Relaxed crystal structures

MoNi4P (P4/nmm), relaxed in r2SCAN:
{"group": "P4/nmm", "origin": 2, "cell": {"a": 3.374, "c": 12.376}, "sites": [["Mo", "2c", 0.25, 0.25, 0.0466], ["Ni", "2c", 0.25, 0.25, 0.5024], ["Ni", "2c", 0.25, 0.25, 0.8186], ["Ni", "4f", 0.75, 0.25, 0.3521], ["P", "2c", 0.25, 0.25, 0.2353]]}

MoNi4P (Cmcm), relaxed in r2SCAN:
{"group": "Cmcm", "cell": {"a": 3.521, "b": 8.383, "c": 9.211}, "sites": [["Mo", "4c", 0, 0.2559, 0.25], ["P", "4c", 0, 0.9699, 0.25], ["Ni", "8f", 0, 0.554, 0.1195], ["Ni", "8f", 0, 0.8399, 0.0416]]}

MoNi4P (C2/m), relaxed in r2SCAN:
{"group": "C2/m", "cell": {"a": 8.326, "b": 3.503, "c": 9.51, "beta": 99.9}, "sites": [["Mo", "4i", 0.4797, 0, 0.1758], ["P", "4i", 0.7658, 0, 0.1726], ["Ni", "4i", 0.1506, 0, 0.0355], ["Ni", "4i", 0.2059, 0, 0.3007], ["Ni", "4i", 0.9289, 0, 0.3795], ["Ni", "4i", 0.6366, 0, 0.4552]]}

MoNi4P (C2/m), relaxed in r2SCAN:
{"group": "C2/m", "cell": {"a": 8.329, "b": 3.521, "c": 9.927, "beta": 110.48}, "sites": [["Mo", "4i", 0.4881, 0, 0.2084], ["P", "4i", 0.2037, 0, 0.2121], ["Ni", "2a", 0, 0, 0], ["Ni", "2d", 0, 0.5, 0.5], ["Ni", "4i", 0.7239, 0, 0.0735], ["Ni", "4i", 0.8423, 0, 0.34], ["Ni", "4i", 0.1608, 0, 0.4163]]}

MoNi4P (P-62m), relaxed in r2SCAN:
{"group": "P-62m", "cell": {"a": 8.229, "c": 3.509}, "sites": [["Mo", "3f", 0.5958, 0, 0], ["Ni", "3f", 0.258, 0, 0], ["Ni", "3g", 0.8228, 0, 0.5], ["Ni", "6k", 0.4766, 0.1759, 0.5], ["P", "1a", 0, 0, 0], ["P", "2c", "1/3", "2/3", 0]]}

MoNi4P (Cmcm), relaxed in r2SCAN:
{"group": "Cmcm", "cell": {"a": 3.507, "b": 22.186, "c": 3.516}, "sites": [["Mo", "4c", 0, 0.212, 0.25], ["P", "4c", 0, 0.3196, 0.25], ["Ni", "4c", 0, 0.618, 0.25], ["Ni", "4c", 0, 0.8817, 0.25], ["Ni", "4c", 0, 0.038, 0.25], ["Ni", "4c", 0, 0.463, 0.25]]}

MoNiP (P4/nmm), relaxed in r2SCAN:
{"group": "P4/nmm", "origin": 2, "cell": {"a": 3.523, "c": 5.944}, "sites": [["Ni", "2a", 0.75, 0.25, 0], ["Mo", "2c", 0.25, 0.25, 0.3625], ["P", "2c", 0.25, 0.25, 0.7574]]}

MoNi4P (Pnma), relaxed in r2SCAN:
{"group": "Pnma", "cell": {"a": 5.78, "b": 3.551, "c": 13.256}, "sites": [["Mo", "4c", 0.3624, 0.25, 0.2054], ["P", "4c", 0.6799, 0.75, 0.1883], ["Ni", "4c", 0.0517, 0.75, 0.1506], ["Ni", "4c", 0.7597, 0.25, 0.0963], ["Ni", "4c", 0.4407, 0.75, 0.0623], ["Ni", "4c", 0.1528, 0.25, 0.0277]]}

MoNi4P (P21/m), relaxed in r2SCAN:
{"group": "P2_1/m", "cell": {"a": 4.924, "b": 3.469, "c": 8.037, "beta": 98.61}, "sites": [["Mo", "2e", 0.2652, 0.25, 0.0588], ["P", "2e", 0.7878, 0.25, 0.1577], ["Ni", "2e", 0.0654, 0.75, 0.2557], ["Ni", "2e", 0.5617, 0.75, 0.2581], ["Ni", "2e", 0.855, 0.25, 0.4303], ["Ni", "2e", 0.3558, 0.25, 0.4176]]}

MoNi4P (Pmma), relaxed in r2SCAN:
{"group": "Pmma", "cell": {"a": 4.904, "b": 3.48, "c": 15.911}, "sites": [["Mo", "2e", 0.25, 0, 0.8165], ["Mo", "2f", 0.25, 0.5, 0.2395], ["P", "2e", 0.25, 0, 0.1314], ["P", "2f", 0.25, 0.5, 0.7096], ["Ni", "2e", 0.25, 0, 0.9936], ["Ni", "4j", -0.0011, 0.5, 0.0825], ["Ni", "4i", 1.0023, 0, 0.3402], ["Ni", "2f", 0.25, 0.5, 0.5728], ["Ni", "2f", 0.25, 0.5, 0.4192], ["Ni", "2c", 0, 0, 0.5]]}

MoNi4P (P21/m), relaxed in r2SCAN:
{"group": "P2_1/m", "cell": {"a": 4.915, "b": 3.46, "c": 15.979, "beta": 90.1}, "sites": [["Mo", "2e", 0.374, 0.25, 0.1447], ["Mo", "2e", 0.8719, 0.75, 0.2003], ["P", "2e", 0.8677, 0.25, 0.093], ["P", "2e", 0.3738, 0.75, 0.2515], ["Ni", "2e", 0.1273, 0.75, 0.0462], ["Ni", "2e", 0.6234, 0.75, 0.0417], ["Ni", "2e", 0.1214, 0.25, 0.3012], ["Ni", "2e", 0.626, 0.25, 0.3013], ["Ni", "2e", 0.374, 0.75, 0.3877], ["Ni", "2e", 0.8746, 0.75, 0.3818], ["Ni", "2e", 0.1233, 0.25, 0.4619], ["Ni", "2e", 0.6272, 0.25, 0.4601]]}

MoNi4P (P21/m), relaxed in r2SCAN:
{"group": "P2_1/m", "cell": {"a": 4.917, "b": 3.457, "c": 47.947, "beta": 90.04}, "sites": [["Mo", "2e", 0.3715, 0.25, 0.0486], ["Mo", "2e", 0.8716, 0.75, 0.0667], ["Mo", "2e", 0.13, 0.25, 0.1638], ["Mo", "2e", 0.6303, 0.75, 0.1819], ["Mo", "2e", 0.3754, 0.25, 0.2788], ["Mo", "2e", 0.8726, 0.75, 0.2973], ["P", "2e", 0.8675, 0.25, 0.031], ["P", "2e", 0.3678, 0.75, 0.0843], ["P", "2e", 0.6338, 0.25, 0.1462], ["P", "2e", 0.134, 0.75, 0.1995], ["P", "2e", 0.8688, 0.25, 0.2615], ["P", "2e", 0.3749, 0.75, 0.3143], ["Ni", "2e", 0.1271, 0.75, 0.0153], ["Ni", "2e", 0.6226, 0.75, 0.0141], ["Ni", "2e", 0.6276, 0.25, 0.0999], ["Ni", "2e", 0.1231, 0.25, 0.1011], ["Ni", "2e", 0.8784, 0.75, 0.1293], ["Ni", "2e", 0.3739, 0.75, 0.1306], ["Ni", "2e", 0.8748, 0.25, 0.2152], ["Ni", "2e", 0.379, 0.25, 0.2164], ["Ni", "2e", 0.1289, 0.75, 0.2459], ["Ni", "2e", 0.6247, 0.75, 0.2444], ["Ni", "2e", 0.1218, 0.25, 0.3308], ["Ni", "2e", 0.6266, 0.25, 0.3311], ["Ni", "2e", 0.3742, 0.75, 0.3597], ["Ni", "2e", 0.8745, 0.75, 0.3577], ["Ni", "2e", 0.1228, 0.25, 0.3842], ["Ni", "2e", 0.6263, 0.25, 0.3842], ["Ni", "2e", 0.3746, 0.75, 0.4103], ["Ni", "2e", 0.8746, 0.75, 0.4097], ["Ni", "2e", 0.1244, 0.25, 0.4357], ["Ni", "2e", 0.6251, 0.25, 0.4357], ["Ni", "2e", 0.3748, 0.75, 0.4616], ["Ni", "2e", 0.8749, 0.75, 0.4614], ["Ni", "2e", 0.1248, 0.25, 0.4871], ["Ni", "2e", 0.6251, 0.25, 0.4871]]}

MoNi4P (Pnma), relaxed in r2SCAN:
{"group": "Pnma", "cell": {"a": 6.531, "b": 9.236, "c": 4.493}, "sites": [["Mo", "4c", 0.8835, 0.25, 0.8954], ["P", "4c", 0.7347, 0.25, 0.3863], ["Ni", "8d", 0.0309, 0.1197, 0.4153], ["Ni", "8d", 0.1725, 0.039, 0.9083]]}

MoNi4P (Pm), relaxed in r2SCAN:
{"group": "Pm", "cell": {"a": 5.68, "b": 3.492, "c": 13.816, "beta": 93.17}, "sites": [["Mo", "1a", 0, 0, 0], ["Mo", "1a", 0.1211, 0, 0.5573], ["Mo", "1b", 0.3483, 0.5, 0.4041], ["Mo", "1b", 0.5244, 0.5, 0.2069], ["Ni", "1a", 0.1994, 0, 0.8378], ["Ni", "1a", 0.2436, 0, 0.251], ["Ni", "1a", 0.4073, 0, 0.0859], ["Ni", "1a", 0.561, 0, 0.7247], ["Ni", "1a", 0.5995, 0, 0.5201], ["Ni", "1a", 0.6025, 0, 0.9181], ["Ni", "1a", 0.6466, 0, 0.3351], ["Ni", "1a", 0.8204, 0, 0.1626], ["Ni", "1b", 0.1138, 0.5, 0.1211], ["Ni", "1b", 0.209, 0.5, 0.7088], ["Ni", "1b", 0.2891, 0.5, 0.9626], ["Ni", "1b", 0.7042, 0.5, 0.0396], ["Ni", "1b", 0.7984, 0.5, 0.6315], ["Ni", "1b", 0.8489, 0.5, 0.4506], ["Ni", "1b", 0.872, 0.5, 0.8501], ["Ni", "1b", 0.9438, 0.5, 0.2802], ["P", "1a", 0.0289, 0, 0.3813], ["P", "1a", 0.9452, 0, 0.7169], ["P", "1b", 0.4256, 0.5, 0.582], ["P", "1b", 0.4779, 0.5, 0.8309]]}
